Relaxed structures from a DFT study of SiH2I2 adsorbed on Si-terminated PtSi(011) (axes b < a < c) precovered with 3.8 CH2CHCH2 per nm²

They can include metastable forms and reference structures, such as a clean host or a free molecule. Learned potentials proposed many of the starting structures, and made any amorphous part.

A slab (C18H30Pt48Si48), relaxed in rev-vdW-DF2 with the first 48 atoms held:
144
Lattice="13.2958 0 0 -5.9615 11.8844 0 0 0 27.5" pbc="T T F"
Si 6.135 1.099 6
Si 12.101 1.52 6
Si 1.321 4.07 6
Si 7.286 4.491 6
Si -3.494 7.041 6
Si 2.472 7.462 6
Si 4.988 10.012 6
Si -2.342 10.433 6
Pt 3.877 0.831 6.859
Pt 8.06 2.352 6.859
Pt -0.938 3.802 6.859
Pt 3.245 5.323 6.859
Pt 7.544 6.773 6.859
Pt -1.569 8.294 6.859
Pt 2.729 9.744 6.859
Pt 6.912 11.265 6.859
Pt 10.164 0.376 7.21
Pt 1.167 1.826 7.21
Pt 5.35 3.347 7.21
Pt 9.648 4.797 7.21
Pt 0.535 6.318 7.21
Pt 4.834 7.768 7.21
Pt -4.279 9.289 7.21
Pt 0.019 10.739 7.21
Si 7.906 0.108 8.069
Si 10.422 2.658 8.069
Si 3.091 3.079 8.069
Si 5.607 5.629 8.069
Si -1.723 6.051 8.069
Si 0.793 8.601 8.069
Si 6.758 9.022 8.069
Si -4.021 11.572 8.069
Si 4.608 0.151 9.099
Si 7.124 2.701 9.099
Si -0.206 3.122 9.099
Si 2.31 5.672 9.099
Si 8.275 6.093 9.099
Si -2.505 8.643 9.099
Si 3.461 9.065 9.099
Si 5.977 11.615 9.099
Pt 0.567 0.984 9.958
Pt 4.866 2.433 9.958
Pt 9.049 3.955 9.958
Pt 0.051 5.405 9.958
Pt 4.234 6.926 9.958
Pt 8.533 8.376 9.958
Pt -0.58 9.897 9.958
Pt 3.719 11.347 9.958
Pt -2.692 6.403 10.247
Pt 6.936 0.469 10.278
Pt 11.181 1.955 10.255
Pt 2.122 3.436 10.28
Pt 6.363 4.925 10.257
Pt 1.55 7.904 10.259
Pt 5.792 9.38 10.251
Pt -3.264 10.877 10.255
Si 2.849 1.295 11.087
Si 8.938 1.642 11.083
Si -1.942 4.251 11.085
Si 4.124 4.607 11.085
Si 6.536 7.226 11.086
Si -0.706 7.593 11.081
Si 1.702 10.211 11.085
Si 7.776 10.572 11.091
Si -0.425 1.177 12.314
Si 5.522 1.615 12.293
Si 8.027 4.143 12.298
Si 0.725 4.554 12.278
Si 3.224 7.099 12.288
Si 9.191 7.546 12.274
Si -1.564 10.081 12.295
Si 4.358 10.543 12.289
Pt 10.519 0.978 13.033
Pt 5.704 3.934 13.049
Pt 10.026 5.325 12.973
Pt 0.897 6.881 13.007
Pt 5.198 8.308 12.979
Pt -3.919 9.872 12.993
Pt 1.553 2.358 13.115
Pt 0.397 11.285 13.104
Pt 3.597 0.386 13.151
Pt 7.813 1.858 13.17
Pt -1.217 3.368 13.203
Pt 3.01 4.813 13.179
Pt 7.253 6.341 13.198
Pt -1.825 7.782 13.202
Pt 2.433 9.301 13.156
Pt 6.636 10.762 13.209
Si 1.337 0.101 14.107
Si 3.832 2.683 14.133
Si 9.779 3.122 14.105
Si -0.971 5.658 14.082
Si 4.964 6.093 14.104
Si 7.502 8.638 14.072
Si 0.179 9.016 14.095
Si 2.673 11.622 14.112
C -1.635 7.655 15.525
C 6.84 10.636 15.519
H -2.679 7.824 15.811
C -0.691 8.813 15.794
H 5.798 10.792 15.811
C -5.524 11.798 15.791
H -0.127 0.849 15.94
H 7.338 3.98 15.932
C -1.119 6.266 15.877
C 7.368 9.25 15.869
H 5.354 2.078 15.977
C 4.306 2.424 15.975
C 9.434 3.323 15.983
C 4.685 6.289 15.99
H 2.484 6.394 16.031
H -1.257 9.744 15.96
H 3.438 10.314 16.037
C 3.052 11.347 15.976
H 9.822 0.149 16.28
H 9.188 2.304 16.324
C 8.326 4.261 16.317
H 4.276 3.429 16.428
H 4.784 5.263 16.388
H -1.864 5.673 16.426
H -0.17 6.27 16.435
C 3.387 6.893 16.405
H 5.535 6.868 16.386
H 6.633 8.662 16.439
H 8.324 9.263 16.414
H 10.383 3.624 16.459
H -0.009 8.642 16.646
H 0.987 10.874 16.567
H -4.851 11.635 16.648
C 3.426 1.49 16.727
C 1.839 11.514 16.826
H 2.397 1.828 16.903
C 8.454 5.4 17.007
H -1.131 11.819 17.012
C 3.811 0.289 17.175
H 7.595 6.042 17.207
C 3.265 7.985 17.167
H 9.417 5.728 17.408
H 2.288 8.387 17.443
H 4.14 8.512 17.558
H -2.828 11.514 17.721
C 7.669 0.494 17.838
H 8.488 1.151 18.143
H 6.742 0.571 18.406

A slab (C18H30Pt48Si48), relaxed in rev-vdW-DF2 with the first 48 atoms held:
144
Lattice="13.2958 0 0 -5.9615 11.8844 0 0 0 27.5" pbc="T T F"
Si 6.135 1.099 6
Si 12.101 1.52 6
Si 1.321 4.07 6
Si 7.286 4.491 6
Si -3.494 7.041 6
Si 2.472 7.462 6
Si 4.988 10.012 6
Si -2.342 10.433 6
Pt 3.877 0.831 6.859
Pt 8.06 2.352 6.859
Pt -0.938 3.802 6.859
Pt 3.245 5.323 6.859
Pt 7.544 6.773 6.859
Pt -1.569 8.294 6.859
Pt 2.729 9.744 6.859
Pt 6.912 11.265 6.859
Pt 10.164 0.376 7.21
Pt 1.167 1.826 7.21
Pt 5.35 3.347 7.21
Pt 9.648 4.797 7.21
Pt 0.535 6.318 7.21
Pt 4.834 7.768 7.21
Pt -4.279 9.289 7.21
Pt 0.019 10.739 7.21
Si 7.906 0.108 8.069
Si 10.422 2.658 8.069
Si 3.091 3.079 8.069
Si 5.607 5.629 8.069
Si -1.723 6.051 8.069
Si 0.793 8.601 8.069
Si 6.758 9.022 8.069
Si -4.021 11.572 8.069
Si 4.608 0.151 9.099
Si 7.124 2.701 9.099
Si -0.206 3.122 9.099
Si 2.31 5.672 9.099
Si 8.275 6.093 9.099
Si -2.505 8.643 9.099
Si 3.461 9.065 9.099
Si 5.977 11.615 9.099
Pt 0.567 0.984 9.958
Pt 4.866 2.433 9.958
Pt 9.049 3.955 9.958
Pt 0.051 5.405 9.958
Pt 4.234 6.926 9.958
Pt 8.533 8.376 9.958
Pt -0.58 9.897 9.958
Pt 3.719 11.347 9.958
Pt -2.692 6.403 10.246
Pt 6.936 0.469 10.276
Pt 11.182 1.954 10.256
Pt 2.122 3.437 10.279
Pt 6.363 4.925 10.254
Pt 1.55 7.904 10.26
Pt 5.792 9.379 10.251
Pt -3.265 10.878 10.257
Si 2.846 1.296 11.086
Si 8.939 1.641 11.083
Si -1.941 4.251 11.085
Si 4.124 4.607 11.085
Si 6.535 7.225 11.087
Si -0.706 7.592 11.081
Si 1.703 10.211 11.085
Si 7.774 10.572 11.093
Si -0.427 1.179 12.315
Si 5.522 1.615 12.287
Si 8.028 4.144 12.297
Si 0.726 4.556 12.281
Si 3.222 7.098 12.29
Si 9.188 7.544 12.274
Si -1.567 10.08 12.291
Si 4.358 10.542 12.291
Pt 10.518 0.974 13.04
Pt 5.707 3.934 13.041
Pt 10.027 5.326 12.972
Pt 0.896 6.882 13.01
Pt 5.195 8.309 12.98
Pt -3.922 9.869 12.992
Pt 1.553 2.357 13.113
Pt 0.394 11.286 13.093
Pt 3.594 0.382 13.15
Pt 7.813 1.858 13.168
Pt -1.217 3.369 13.204
Pt 3.013 4.809 13.18
Pt 7.249 6.341 13.201
Pt -1.827 7.783 13.201
Pt 2.432 9.302 13.159
Pt 6.638 10.766 13.215
Si 1.336 0.103 14.106
Si 3.842 2.678 14.129
Si 9.779 3.121 14.103
Si -0.973 5.66 14.086
Si 4.96 6.092 14.105
Si 7.499 8.637 14.073
Si 0.176 9.02 14.093
Si 2.666 11.622 14.115
C -1.643 7.665 15.521
C 6.851 10.636 15.53
H -2.687 7.832 15.808
C -0.701 8.825 15.792
H 5.812 10.815 15.822
C -5.487 11.777 15.805
H 5.338 1.823 15.862
C 4.381 2.369 15.944
C -1.122 6.278 15.877
C 7.352 9.24 15.872
H -0.064 0.836 15.995
C 9.455 3.333 15.982
H 7.319 3.846 15.995
C 4.651 6.281 15.988
H 2.449 6.374 15.998
H -1.264 9.758 15.958
C 2.97 11.368 15.996
H 3.358 10.338 16.092
H 9.719 0.179 16.33
H 9.284 2.308 16.347
C 8.301 4.209 16.324
H 4.592 3.353 16.391
H 10.395 3.7 16.429
H 4.739 5.252 16.38
H -1.864 5.687 16.435
H -0.173 6.286 16.433
C 3.344 6.877 16.386
H 5.492 6.858 16.403
H 6.597 8.655 16.419
H 8.297 9.231 16.437
H 0.888 10.866 16.496
H 3.337 0.539 16.566
H -0.022 8.655 16.646
H -4.799 11.582 16.643
C 3.386 1.619 16.755
C 1.707 11.541 16.768
C 8.382 5.388 16.953
H 7.492 5.982 17.161
C 3.206 7.963 17.154
H 9.337 5.797 17.292
H 2.224 8.358 17.42
C 2.557 2.17 17.648
H 4.074 8.492 17.559
C 7.445 0.571 17.72
H 2.577 3.244 17.855
H 8.217 1.275 18.041
H 6.478 0.64 18.221
H 1.833 1.574 18.205

A slab (C18H30Pt48Si48), relaxed in rev-vdW-DF2 with the first 48 atoms held:
144
Lattice="13.2958 0 0 -5.9615 11.8844 0 0 0 27.5" pbc="T T F"
Si 6.135 1.099 6
Si 12.101 1.52 6
Si 1.321 4.07 6
Si 7.286 4.491 6
Si -3.494 7.041 6
Si 2.472 7.462 6
Si 4.988 10.012 6
Si -2.342 10.433 6
Pt 3.877 0.831 6.859
Pt 8.06 2.352 6.859
Pt -0.938 3.802 6.859
Pt 3.245 5.323 6.859
Pt 7.544 6.773 6.859
Pt -1.569 8.294 6.859
Pt 2.729 9.744 6.859
Pt 6.912 11.265 6.859
Pt 10.164 0.376 7.21
Pt 1.167 1.826 7.21
Pt 5.35 3.347 7.21
Pt 9.648 4.797 7.21
Pt 0.535 6.318 7.21
Pt 4.834 7.768 7.21
Pt -4.279 9.289 7.21
Pt 0.019 10.739 7.21
Si 7.906 0.108 8.069
Si 10.422 2.658 8.069
Si 3.091 3.079 8.069
Si 5.607 5.629 8.069
Si -1.723 6.051 8.069
Si 0.793 8.601 8.069
Si 6.758 9.022 8.069
Si -4.021 11.572 8.069
Si 4.608 0.151 9.099
Si 7.124 2.701 9.099
Si -0.206 3.122 9.099
Si 2.31 5.672 9.099
Si 8.275 6.093 9.099
Si -2.505 8.643 9.099
Si 3.461 9.065 9.099
Si 5.977 11.615 9.099
Pt 0.567 0.984 9.958
Pt 4.866 2.433 9.958
Pt 9.049 3.955 9.958
Pt 0.051 5.405 9.958
Pt 4.234 6.926 9.958
Pt 8.533 8.376 9.958
Pt -0.58 9.897 9.958
Pt 3.719 11.347 9.958
Pt -2.692 6.403 10.247
Pt 6.937 0.469 10.279
Pt 11.181 1.955 10.255
Pt 2.121 3.436 10.278
Pt 6.364 4.925 10.255
Pt 1.549 7.904 10.259
Pt 5.792 9.379 10.253
Pt -3.265 10.877 10.253
Si 2.85 1.295 11.082
Si 8.938 1.642 11.085
Si -1.943 4.251 11.086
Si 4.125 4.608 11.081
Si 6.534 7.226 11.087
Si -0.706 7.593 11.082
Si 1.703 10.211 11.084
Si 7.774 10.572 11.093
Si -0.43 1.177 12.313
Si 5.523 1.615 12.294
Si 8.028 4.143 12.298
Si 0.721 4.558 12.277
Si 3.225 7.101 12.288
Si 9.19 7.544 12.274
Si -1.563 10.081 12.293
Si 4.359 10.541 12.291
Pt 10.518 0.978 13.035
Pt 5.703 3.932 13.043
Pt 10.026 5.326 12.974
Pt 0.897 6.882 13.01
Pt 5.197 8.307 12.99
Pt -3.919 9.871 12.987
Pt 3.596 0.388 13.149
Pt 1.548 2.358 13.104
Pt 0.397 11.286 13.103
Pt 7.813 1.858 13.172
Pt -1.218 3.37 13.206
Pt 3.008 4.812 13.171
Pt 7.25 6.34 13.198
Pt -1.825 7.784 13.204
Pt 2.433 9.301 13.156
Pt 6.637 10.762 13.214
Si 1.337 0.102 14.098
Si 3.82 2.687 14.133
Si 9.78 3.122 14.109
Si -0.972 5.661 14.086
Si 4.961 6.087 14.106
Si 7.505 8.638 14.075
Si 0.179 9.019 14.096
Si 2.676 11.62 14.114
C -1.638 7.664 15.525
C 6.867 10.638 15.536
H -2.682 7.835 15.812
C -0.691 8.821 15.797
H 5.829 10.817 15.826
C -5.473 11.784 15.801
H 7.374 4.117 15.864
C -1.124 6.274 15.878
C 7.367 9.242 15.875
H 5.075 0.437 15.963
H -0.056 0.838 15.994
C 4.225 2.462 16.001
C 9.42 3.328 15.984
C 4.65 6.225 15.993
H 2.462 6.472 15.986
H -1.254 9.754 15.968
H 3.471 10.313 16.029
C 3.069 11.341 15.975
H 5.2 2.962 16.139
H 9.83 0.153 16.276
H 9.11 2.322 16.314
C 8.357 4.321 16.304
H 4.652 5.176 16.343
H -1.874 5.683 16.423
H -0.179 6.276 16.441
H 5.528 6.721 16.44
C 3.385 6.904 16.393
H 6.61 8.657 16.42
H 8.314 9.23 16.437
C 4.312 1.046 16.46
H 10.374 3.573 16.481
H 3.466 3.024 16.573
H -0.009 8.646 16.647
H 1.011 10.844 16.577
H -4.763 11.597 16.623
C 1.859 11.49 16.832
C 8.518 5.425 17.044
H 7.688 6.11 17.227
C 3.311 7.985 17.176
C 3.554 0.501 17.418
H 2.354 8.441 17.436
H 9.476 5.679 17.504
H 4.206 8.45 17.6
H -2.288 11.341 17.715
C 7.683 0.467 17.847
H 2.796 1.083 17.949
H 8.497 1.129 18.152
H 6.751 0.536 18.409

A slab (C18H30Pt48Si48), relaxed in rev-vdW-DF2 with the first 48 atoms held:
144
Lattice="13.2958 0 0 -5.9615 11.8844 0 0 0 27.5" pbc="T T F"
Si 6.135 1.099 6
Si 12.101 1.52 6
Si 1.321 4.07 6
Si 7.286 4.491 6
Si -3.494 7.041 6
Si 2.472 7.462 6
Si 4.988 10.012 6
Si -2.342 10.433 6
Pt 3.877 0.831 6.859
Pt 8.06 2.352 6.859
Pt -0.938 3.802 6.859
Pt 3.245 5.323 6.859
Pt 7.544 6.773 6.859
Pt -1.569 8.294 6.859
Pt 2.729 9.744 6.859
Pt 6.912 11.265 6.859
Pt 10.164 0.376 7.21
Pt 1.167 1.826 7.21
Pt 5.35 3.347 7.21
Pt 9.648 4.797 7.21
Pt 0.535 6.318 7.21
Pt 4.834 7.768 7.21
Pt -4.279 9.289 7.21
Pt 0.019 10.739 7.21
Si 7.906 0.108 8.069
Si 10.422 2.658 8.069
Si 3.091 3.079 8.069
Si 5.607 5.629 8.069
Si -1.723 6.051 8.069
Si 0.793 8.601 8.069
Si 6.758 9.022 8.069
Si -4.021 11.572 8.069
Si 4.608 0.151 9.099
Si 7.124 2.701 9.099
Si -0.206 3.122 9.099
Si 2.31 5.672 9.099
Si 8.275 6.093 9.099
Si -2.505 8.643 9.099
Si 3.461 9.065 9.099
Si 5.977 11.615 9.099
Pt 0.567 0.984 9.958
Pt 4.866 2.433 9.958
Pt 9.049 3.955 9.958
Pt 0.051 5.405 9.958
Pt 4.234 6.926 9.958
Pt 8.533 8.376 9.958
Pt -0.58 9.897 9.958
Pt 3.719 11.347 9.958
Pt 11.177 1.956 10.246
Pt 6.937 0.471 10.275
Pt 2.121 3.442 10.271
Pt 6.361 4.922 10.259
Pt -2.683 6.409 10.261
Pt 1.553 7.895 10.266
Pt 5.79 9.379 10.251
Pt -3.267 10.88 10.261
Si 2.848 1.301 11.086
Si 8.921 1.655 11.094
Si -1.94 4.253 11.094
Si 4.119 4.61 11.088
Si 6.527 7.226 11.078
Si -0.687 7.582 11.073
Si 1.7 10.21 11.083
Si 7.771 10.571 11.092
Si -0.442 1.167 12.303
Si 5.525 1.635 12.304
Si 8.021 4.175 12.284
Si 0.685 4.569 12.3
Si 3.191 7.103 12.294
Si 9.174 7.564 12.262
Si -1.569 10.119 12.285
Si 4.332 10.509 12.293
Pt 10.481 0.945 12.964
Pt 10.011 5.373 13.012
Pt 5.183 8.296 12.975
Pt -3.922 9.875 13.011
Pt 1.542 2.366 13.073
Pt 5.698 3.945 13.058
Pt 0.852 6.883 13.058
Pt -1.823 7.842 13.146
Pt 0.392 11.319 13.095
Pt 3.588 0.403 13.165
Pt 7.822 1.904 13.223
Pt -1.25 3.335 13.221
Pt 2.989 4.825 13.172
Pt 7.238 6.354 13.197
Pt 2.39 9.284 13.159
Pt 6.627 10.756 13.21
Si 1.32 0.112 14.094
Si 3.811 2.705 14.122
Si 9.768 3.151 14.099
Si -1.061 5.7 14.081
Si 4.945 6.088 14.116
Si 7.494 8.639 14.073
Si 0.131 9.056 14.118
Si 2.64 11.612 14.118
C -1.431 3.516 15.542
C 6.839 10.626 15.515
C -0.85 4.897 15.799
H 3.037 7.858 15.807
H 5.804 10.783 15.829
C -5.516 11.783 15.786
H -0.782 2.692 15.851
C 10.396 3.314 15.893
C 7.377 9.243 15.867
H -0.114 0.829 15.971
H 5.163 1.939 16.022
C 4.213 2.496 15.981
H 0.234 4.841 15.996
C 4.676 6.396 15.989
C -0.118 9.073 16.016
C 3.107 11.466 15.985
H 9.933 0.259 16.084
H 5.493 7.095 16.239
H 3.473 10.443 16.165
H -0.353 8.034 16.305
H 4.393 3.513 16.363
H 9.951 4.155 16.446
C 3.357 6.975 16.376
H 0.888 9.306 16.409
H 8.349 9.265 16.38
H -0.921 11.088 16.382
H 10.233 2.387 16.462
H 4.88 5.461 16.537
H 6.662 8.662 16.466
C -1.13 10.024 16.55
H 7.848 2.045 16.58
H -1.342 5.441 16.624
H -4.835 11.605 16.633
H 3.134 0.72 16.685
C 3.128 1.814 16.734
C 2.021 11.833 16.949
C 7.493 1.179 17.146
C -2.245 9.663 17.195
C 2.556 6.492 17.332
C 2.151 2.435 17.405
H -2.486 8.611 17.373
H 2.103 3.525 17.459
H 1.598 11.013 17.537
H 1.6 6.962 17.567
H -2.949 10.403 17.577
H 6.711 1.359 17.885
H 1.369 1.88 17.924
H 2.838 5.617 17.924

A slab (C18H32I2Pt48Si49), relaxed in rev-vdW-DF2 with the first 48 atoms held:
149
Lattice="13.2958 0 0 -5.9615 11.8844 0 0 0 27.5" pbc="T T F"
Si 6.135 1.099 6
Si 12.101 1.52 6
Si 1.321 4.07 6
Si 7.286 4.491 6
Si -3.494 7.041 6
Si 2.472 7.462 6
Si 4.988 10.012 6
Si -2.342 10.433 6
Pt 3.877 0.831 6.859
Pt 8.06 2.352 6.859
Pt -0.938 3.802 6.859
Pt 3.245 5.323 6.859
Pt 7.544 6.773 6.859
Pt -1.569 8.294 6.859
Pt 2.729 9.744 6.859
Pt 6.912 11.265 6.859
Pt 10.164 0.376 7.21
Pt 1.167 1.826 7.21
Pt 5.35 3.347 7.21
Pt 9.648 4.797 7.21
Pt 0.535 6.318 7.21
Pt 4.834 7.768 7.21
Pt -4.279 9.289 7.21
Pt 0.019 10.739 7.21
Si 7.906 0.108 8.069
Si 10.422 2.658 8.069
Si 3.091 3.079 8.069
Si 5.607 5.629 8.069
Si -1.723 6.051 8.069
Si 0.793 8.601 8.069
Si 6.758 9.022 8.069
Si -4.021 11.572 8.069
Si 4.608 0.151 9.099
Si 7.124 2.701 9.099
Si -0.206 3.122 9.099
Si 2.31 5.672 9.099
Si 8.275 6.093 9.099
Si -2.505 8.643 9.099
Si 3.461 9.065 9.099
Si 5.977 11.615 9.099
Pt 0.567 0.984 9.958
Pt 4.866 2.433 9.958
Pt 9.049 3.955 9.958
Pt 0.051 5.405 9.958
Pt 4.234 6.926 9.958
Pt 8.533 8.376 9.958
Pt -0.58 9.897 9.958
Pt 3.719 11.347 9.958
Pt -2.692 6.402 10.246
Pt -3.265 10.876 10.249
Pt 6.938 0.469 10.278
Pt 11.181 1.955 10.259
Pt 2.121 3.438 10.276
Pt 6.364 4.925 10.256
Pt 1.55 7.903 10.26
Pt 5.792 9.378 10.254
Si 2.85 1.296 11.077
Si 8.939 1.641 11.088
Si -1.94 4.25 11.091
Si 4.124 4.608 11.083
Si 6.532 7.226 11.09
Si -0.704 7.59 11.08
Si 1.705 10.21 11.082
Si 7.772 10.573 11.091
Si -0.433 1.18 12.317
Si 5.527 1.62 12.291
Si 8.025 4.146 12.298
Si 0.719 4.558 12.282
Si 3.224 7.1 12.289
Si 9.186 7.54 12.271
Si -1.559 10.079 12.287
Si 4.359 10.545 12.293
Pt 10.517 0.979 13.048
Pt 5.701 3.934 13.046
Pt 10.026 5.328 12.97
Pt 0.895 6.881 13.015
Pt 5.195 8.309 12.995
Pt -3.916 9.866 12.974
Pt 3.604 0.386 13.139
Pt 1.553 2.357 13.098
Pt 0.399 11.288 13.098
Pt 7.814 1.86 13.176
Pt -1.218 3.372 13.217
Pt 3.007 4.813 13.173
Pt 7.246 6.342 13.202
Pt -1.827 7.785 13.198
Pt 2.432 9.3 13.153
Pt 6.638 10.763 13.214
Si 1.351 0.094 14.075
Si 3.82 2.685 14.134
Si 9.774 3.131 14.109
Si -0.975 5.665 14.095
Si 4.957 6.089 14.111
Si 7.506 8.641 14.077
Si 0.177 9.022 14.092
Si 2.67 11.617 14.116
C -1.656 7.688 15.515
C 6.892 10.648 15.54
H -2.701 7.86 15.796
C -0.709 8.844 15.787
H 5.858 10.847 15.84
C -5.424 11.775 15.784
H 5.102 0.432 15.931
H 7.34 4.098 15.883
C -1.141 6.303 15.88
C 7.373 9.246 15.878
H -1.27 9.781 15.94
H 0.017 0.844 15.969
C 4.224 2.445 16
C 9.41 3.369 15.98
C 4.643 6.221 15.999
H 2.45 6.433 15.997
H 3.445 10.29 16.028
C 3.054 11.322 15.976
H 5.191 2.96 16.147
H 9.825 0.124 16.272
H 9.138 2.362 16.338
C 8.326 4.338 16.3
H 4.663 5.173 16.347
C 4.335 1.024 16.443
H -1.885 5.713 16.435
H -0.196 6.314 16.445
H 5.511 6.733 16.446
C 3.367 6.879 16.402
H 6.604 8.669 16.417
H 8.315 9.222 16.448
H 10.363 3.664 16.456
H 3.454 2.985 16.577
H -0.038 8.675 16.647
H 0.999 10.842 16.602
H -4.706 11.586 16.598
C 1.852 11.489 16.84
H 11.394 1.351 17.026
C 8.473 5.459 17.016
H 7.631 6.127 17.206
C 3.278 7.959 17.187
C 3.598 0.459 17.406
H 9.435 5.747 17.448
H 2.314 8.399 17.45
H 4.167 8.439 17.608
H -2.223 11.298 17.691
C 7.687 0.481 17.843
H 2.836 1.022 17.952
I 0.39 3.386 18.027
H 8.504 1.148 18.132
H 6.76 0.562 18.412
Si 11.883 1.754 18.368
H 10.817 2.401 19.176
I 6.665 11.615 19.536

A slab (C18H32I2Pt48Si49), relaxed in rev-vdW-DF2 with the first 48 atoms held:
149
Lattice="13.2958 0 0 -5.9615 11.8844 0 0 0 27.5" pbc="T T F"
Si 6.135 1.099 6
Si 12.101 1.52 6
Si 1.321 4.07 6
Si 7.286 4.491 6
Si -3.494 7.041 6
Si 2.472 7.462 6
Si 4.988 10.012 6
Si -2.342 10.433 6
Pt 3.877 0.831 6.859
Pt 8.06 2.352 6.859
Pt -0.938 3.802 6.859
Pt 3.245 5.323 6.859
Pt 7.544 6.773 6.859
Pt -1.569 8.294 6.859
Pt 2.729 9.744 6.859
Pt 6.912 11.265 6.859
Pt 10.164 0.376 7.21
Pt 1.167 1.826 7.21
Pt 5.35 3.347 7.21
Pt 9.648 4.797 7.21
Pt 0.535 6.318 7.21
Pt 4.834 7.768 7.21
Pt -4.279 9.289 7.21
Pt 0.019 10.739 7.21
Si 7.906 0.108 8.069
Si 10.422 2.658 8.069
Si 3.091 3.079 8.069
Si 5.607 5.629 8.069
Si -1.723 6.051 8.069
Si 0.793 8.601 8.069
Si 6.758 9.022 8.069
Si -4.021 11.572 8.069
Si 4.608 0.151 9.099
Si 7.124 2.701 9.099
Si -0.206 3.122 9.099
Si 2.31 5.672 9.099
Si 8.275 6.093 9.099
Si -2.505 8.643 9.099
Si 3.461 9.065 9.099
Si 5.977 11.615 9.099
Pt 0.567 0.984 9.958
Pt 4.866 2.433 9.958
Pt 9.049 3.955 9.958
Pt 0.051 5.405 9.958
Pt 4.234 6.926 9.958
Pt 8.533 8.376 9.958
Pt -0.58 9.897 9.958
Pt 3.719 11.347 9.958
Pt 6.934 0.461 10.247
Pt 6.381 4.932 10.242
Pt 11.176 1.965 10.264
Pt 2.129 3.432 10.264
Pt -2.694 6.414 10.279
Pt 1.547 7.9 10.258
Pt 5.79 9.373 10.299
Pt -3.264 10.87 10.26
Si 4.125 4.623 11.04
Si 2.858 1.287 11.108
Si 8.921 1.651 11.08
Si -1.971 4.272 11.086
Si 6.516 7.235 11.094
Si -0.698 7.589 11.086
Si 1.721 10.198 11.085
Si 7.791 10.554 11.094
Si -0.43 1.171 12.293
Si 5.502 1.603 12.29
Si 8.062 4.158 12.298
Si 0.669 4.61 12.279
Si 3.227 7.157 12.295
Si 9.168 7.556 12.307
Si -1.617 10.098 12.303
Si 4.395 10.502 12.29
Pt 5.7 3.928 12.941
Pt 10.531 0.941 13.023
Pt 1.517 2.391 13.041
Pt 0.881 6.928 13.041
Pt -3.933 9.886 13.049
Pt 0.383 11.273 12.982
Pt 2.968 4.854 13.094
Pt 10.027 5.35 13.107
Pt 3.574 0.418 13.226
Pt 7.797 1.849 13.193
Pt -1.237 3.369 13.158
Pt 7.22 6.333 13.167
Pt -1.823 7.806 13.175
Pt 5.182 8.31 13.184
Pt 2.436 9.333 13.208
Pt 6.681 10.766 13.197
Si 1.295 0.154 14.137
Si 3.789 2.763 14.071
Si 9.802 3.086 14.092
Si -0.989 5.686 14.127
Si 4.931 5.977 14.114
Si 0.137 9.068 14.111
Si 2.686 11.628 14.095
Si 7.483 8.621 14.153
C 7.957 1.768 15.508
H 6.913 1.946 15.787
C 8.917 2.913 15.786
C 8.451 0.38 15.879
H 8.376 3.861 15.948
H 8.825 6.382 15.935
H -2.231 10.027 15.928
C 1.021 0.306 16.029
H -0.112 4.359 15.984
C -0.537 5.379 15.97
C 8.015 8.424 15.997
H -4.291 8.915 16.031
C -0.182 9.232 15.994
H 12.115 0.383 16.094
C 4.071 3.047 16.054
C 4.617 5.529 16.058
H 6.057 3.924 16.181
C 4.987 4.149 16.161
H 3.571 5.771 16.289
H 0.265 6.081 16.254
H -0.463 8.21 16.302
H 1.871 0.882 16.435
H 4.464 2.088 16.417
H 3.055 3.245 16.425
C -1.251 10.189 16.394
H -4.847 11.154 16.4
H 1.72 11.676 16.402
H 9.38 0.377 16.468
C -0.28 0.899 16.452
H 5.325 6.212 16.548
C 8.143 7.027 16.502
H 0.783 9.475 16.474
H 9.587 2.73 16.645
H 10.746 4.805 16.65
H 7.32 9.013 16.618
I 4.116 9.108 16.659
C -1.721 5.489 16.868
C -0.409 2 17.199
C -1.104 11.203 17.254
H 11.908 2.397 17.475
H -1.945 11.848 17.516
H 0.464 2.544 17.572
C 7.524 6.54 17.584
H -0.15 11.408 17.749
H 7.677 5.51 17.915
C -1.86 6.359 17.875
H -1.066 7.059 18.144
H 6.854 7.159 18.188
H -2.777 6.4 18.464
Si 3.325 8.869 18.983
I 2.09 6.755 19.244
H 2.391 9.982 19.303
H 4.48 8.847 19.921
